Relaxed structures from a DFT study of H2O adsorbed on Si/Ti-terminated C54-TiSi2(131) (axes a < b < c)

They can include metastable forms and reference structures, such as a clean host or a free molecule. Learned potentials proposed many of the starting structures, and made any amorphous part.

A slab (H2OSi48Ti24), relaxed in rev-vdW-DF2 with the first 36 atoms held:
75
Lattice="11.2998 0 0 -0.3276 9.7828 0 0 0 22.5" pbc="T T F"
Ti 2.534 0.134 6.02
Si -0.004 1.211 6
Si 8.731 2.317 6.04
Ti 6.192 3.394 6.02
Si 3.653 4.472 6
Si 1.088 5.578 6.04
Ti 9.849 6.655 6.02
Si 7.311 7.733 6
Si 4.746 8.839 6.04
Si 6.667 0.95 6.576
Si 4.103 2.057 6.615
Ti 1.564 3.134 6.596
Si 10.325 4.211 6.576
Si 7.76 5.317 6.615
Ti 5.221 6.395 6.596
Si 2.682 7.472 6.576
Si 0.117 8.578 6.615
Ti 8.879 9.656 6.596
Si 4.083 0.167 8.302
Si 1.518 1.274 8.342
Ti 10.279 2.351 8.322
Si 7.74 3.428 8.302
Si 5.175 4.535 8.342
Ti 2.636 5.612 8.322
Si 0.098 6.689 8.302
Si 8.832 7.796 8.342
Ti 6.294 8.873 8.322
Si 8.189 1.013 8.918
Ti 5.651 2.09 8.898
Si 3.112 3.168 8.878
Si 0.547 4.274 8.918
Ti 9.308 5.351 8.898
Si 6.769 6.428 8.878
Si 4.204 7.535 8.918
Ti 1.666 8.612 8.898
Si 10.427 9.69 8.878
Si 0.515 2.388 10.621
Si 4.172 5.652 10.627
Si 7.829 8.914 10.624
Si 5.604 0.26 10.682
Ti 3.044 1.329 10.684
Si 9.259 3.522 10.681
Ti 6.702 4.593 10.683
Si 1.617 6.779 10.681
Ti 10.362 7.853 10.673
Ti 9.729 1.044 11.217
Si 7.229 2.15 11.179
Ti 2.09 4.299 11.201
Si 10.886 5.412 11.195
Ti 5.745 7.563 11.205
Si 3.246 8.668 11.178
Si 0.948 -0.001 11.281
Si 4.609 3.262 11.277
Si 8.272 6.527 11.299
Ti 7.135 0.293 12.894
Si 4.68 1.286 12.914
Ti 10.795 3.533 12.884
Si 8.342 4.547 12.896
Ti 3.145 6.802 12.89
Si 0.698 7.791 12.889
Si 1.972 2.471 12.969
Si 5.638 5.732 12.977
Si 9.287 8.979 12.96
Ti 6.214 3.265 13.437
Ti 2.223 9.781 13.438
Si -0.029 1.039 13.489
Si 8.746 2.123 13.532
Si 3.624 4.308 13.485
Si 1.126 5.337 13.517
Ti 9.871 6.526 13.522
Si 7.237 7.593 13.492
Si 4.754 8.637 13.513
O 9.684 6.415 15.673
H 8.742 6.53 15.913
H 9.977 5.55 16.018

A slab (H2OSi48Ti24), relaxed in rev-vdW-DF2 with the first 36 atoms held:
75
Lattice="11.2998 0 0 -0.3276 9.7828 0 0 0 22.5" pbc="T T F"
Ti 2.534 0.134 6.02
Si -0.004 1.211 6
Si 8.731 2.317 6.04
Ti 6.192 3.394 6.02
Si 3.653 4.472 6
Si 1.088 5.578 6.04
Ti 9.849 6.655 6.02
Si 7.311 7.733 6
Si 4.746 8.839 6.04
Si 6.667 0.95 6.576
Si 4.103 2.057 6.615
Ti 1.564 3.134 6.596
Si 10.325 4.211 6.576
Si 7.76 5.317 6.615
Ti 5.221 6.395 6.596
Si 2.682 7.472 6.576
Si 0.117 8.578 6.615
Ti 8.879 9.656 6.596
Si 4.083 0.167 8.302
Si 1.518 1.274 8.342
Ti 10.279 2.351 8.322
Si 7.74 3.428 8.302
Si 5.175 4.535 8.342
Ti 2.636 5.612 8.322
Si 0.098 6.689 8.302
Si 8.832 7.796 8.342
Ti 6.294 8.873 8.322
Si 8.189 1.013 8.918
Ti 5.651 2.09 8.898
Si 3.112 3.168 8.878
Si 0.547 4.274 8.918
Ti 9.308 5.351 8.898
Si 6.769 6.428 8.878
Si 4.204 7.535 8.918
Ti 1.666 8.612 8.898
Si 10.427 9.69 8.878
Si 0.513 2.391 10.623
Si 4.172 5.652 10.627
Si 7.829 8.915 10.624
Si 5.604 0.26 10.682
Ti 3.043 1.329 10.686
Si 9.259 3.523 10.685
Ti 6.702 4.593 10.685
Si 1.618 6.778 10.677
Ti 10.362 7.852 10.676
Ti 9.731 1.045 11.216
Si 7.231 2.15 11.181
Ti 2.091 4.299 11.203
Si 10.883 5.412 11.198
Ti 5.744 7.564 11.197
Si 3.247 8.668 11.175
Si 0.946 0.003 11.284
Si 4.61 3.261 11.276
Si 8.27 6.528 11.289
Ti 7.133 0.29 12.895
Si 4.683 1.285 12.912
Ti 10.793 3.537 12.891
Si 8.341 4.555 12.91
Ti 3.146 6.804 12.889
Si 0.706 7.789 12.871
Si 1.968 2.471 12.972
Si 5.638 5.737 12.973
Si 9.284 8.986 12.955
Ti 6.213 3.267 13.442
Ti 2.227 9.781 13.433
Si -0.03 1.04 13.506
Si 8.743 2.119 13.524
Si 3.629 4.304 13.477
Si 1.14 5.33 13.521
Ti 9.869 6.534 13.52
Si 7.243 7.584 13.477
Si 4.76 8.632 13.516
O 10.147 6.862 15.646
H 10.152 7.821 15.834
H 11.022 6.512 15.911

A slab (H2OSi48Ti24), relaxed in rev-vdW-DF2 with the first 36 atoms held:
75
Lattice="11.2998 0 0 -0.3276 9.7828 0 0 0 22.5" pbc="T T F"
Ti 2.534 0.134 6.02
Si -0.004 1.211 6
Si 8.731 2.317 6.04
Ti 6.192 3.394 6.02
Si 3.653 4.472 6
Si 1.088 5.578 6.04
Ti 9.849 6.655 6.02
Si 7.311 7.733 6
Si 4.746 8.839 6.04
Si 6.667 0.95 6.576
Si 4.103 2.057 6.615
Ti 1.564 3.134 6.596
Si 10.325 4.211 6.576
Si 7.76 5.317 6.615
Ti 5.221 6.395 6.596
Si 2.682 7.472 6.576
Si 0.117 8.578 6.615
Ti 8.879 9.656 6.596
Si 4.083 0.167 8.302
Si 1.518 1.274 8.342
Ti 10.279 2.351 8.322
Si 7.74 3.428 8.302
Si 5.175 4.535 8.342
Ti 2.636 5.612 8.322
Si 0.098 6.689 8.302
Si 8.832 7.796 8.342
Ti 6.294 8.873 8.322
Si 8.189 1.013 8.918
Ti 5.651 2.09 8.898
Si 3.112 3.168 8.878
Si 0.547 4.274 8.918
Ti 9.308 5.351 8.898
Si 6.769 6.428 8.878
Si 4.204 7.535 8.918
Ti 1.666 8.612 8.898
Si 10.427 9.69 8.878
Si 0.515 2.391 10.627
Si 4.171 5.654 10.624
Si 7.828 8.913 10.623
Si 5.602 0.262 10.684
Ti 3.045 1.332 10.684
Si 9.26 3.517 10.677
Ti 6.705 4.591 10.676
Si 1.619 6.782 10.681
Ti 10.358 7.851 10.686
Ti 9.734 1.038 11.202
Si 7.225 2.151 11.198
Ti 2.087 4.303 11.198
Si 10.889 5.407 11.175
Ti 5.747 7.566 11.217
Si 3.246 8.671 11.181
Si 0.953 0 11.276
Si 4.612 3.267 11.289
Si 8.261 6.525 11.285
Ti 7.136 0.276 12.892
Si 4.683 1.294 12.909
Ti 10.789 3.542 12.889
Si 8.347 4.527 12.873
Ti 3.149 6.811 12.895
Si 0.698 7.807 12.912
Si 1.981 2.475 12.973
Si 5.628 5.723 12.956
Si 9.283 8.993 12.972
Ti 2.556 0.006 13.442
Ti 9.869 6.519 13.433
Si -0.028 1.043 13.476
Si 8.783 2.068 13.52
Ti 6.211 3.271 13.521
Si 3.587 4.323 13.477
Si 1.103 5.371 13.516
Si 7.286 7.562 13.506
Si 4.757 8.641 13.525
O 6.488 3.565 15.651
H 7.36 3.201 15.909
H 6.498 4.519 15.866

A slab (H2OSi48Ti24), relaxed in rev-vdW-DF2 with the first 36 atoms held:
75
Lattice="11.2998 0 0 -0.3276 9.7828 0 0 0 22.5" pbc="T T F"
Ti 2.534 0.134 6.02
Si -0.004 1.211 6
Si 8.731 2.317 6.04
Ti 6.192 3.394 6.02
Si 3.653 4.472 6
Si 1.088 5.578 6.04
Ti 9.849 6.655 6.02
Si 7.311 7.733 6
Si 4.746 8.839 6.04
Si 6.667 0.95 6.576
Si 4.103 2.057 6.615
Ti 1.564 3.134 6.596
Si 10.325 4.211 6.576
Si 7.76 5.317 6.615
Ti 5.221 6.395 6.596
Si 2.682 7.472 6.576
Si 0.117 8.578 6.615
Ti 8.879 9.656 6.596
Si 4.083 0.167 8.302
Si 1.518 1.274 8.342
Ti 10.279 2.351 8.322
Si 7.74 3.428 8.302
Si 5.175 4.535 8.342
Ti 2.636 5.612 8.322
Si 0.098 6.689 8.302
Si 8.832 7.796 8.342
Ti 6.294 8.873 8.322
Si 8.189 1.013 8.918
Ti 5.651 2.09 8.898
Si 3.112 3.168 8.878
Si 0.547 4.274 8.918
Ti 9.308 5.351 8.898
Si 6.769 6.428 8.878
Si 4.204 7.535 8.918
Ti 1.666 8.612 8.898
Si 10.427 9.69 8.878
Si 0.513 2.391 10.623
Si 4.172 5.652 10.627
Si 7.829 8.915 10.624
Si 5.604 0.26 10.682
Ti 3.043 1.329 10.686
Si 9.259 3.523 10.684
Ti 6.702 4.593 10.684
Si 1.617 6.778 10.677
Ti 10.362 7.852 10.676
Ti 9.731 1.045 11.216
Si 7.231 2.149 11.181
Ti 2.091 4.299 11.203
Si 10.883 5.412 11.198
Ti 5.744 7.564 11.198
Si 3.246 8.668 11.175
Si 0.946 0.003 11.284
Si 4.61 3.261 11.276
Si 8.269 6.528 11.289
Ti 7.133 0.289 12.895
Si 4.683 1.285 12.912
Ti 10.792 3.537 12.891
Si 8.341 4.555 12.909
Ti 3.146 6.803 12.889
Si 0.705 7.789 12.872
Si 1.967 2.471 12.972
Si 5.638 5.736 12.973
Si 9.284 8.985 12.955
Ti 6.213 3.267 13.442
Ti 2.226 9.781 13.433
Si -0.03 1.04 13.506
Si 8.742 2.119 13.525
Si 3.629 4.304 13.477
Si 1.139 5.33 13.521
Ti 9.868 6.533 13.52
Si 7.244 7.584 13.477
Si 4.759 8.632 13.516
O 10.136 6.848 15.649
H 11.009 6.497 15.918
H 10.134 7.804 15.85
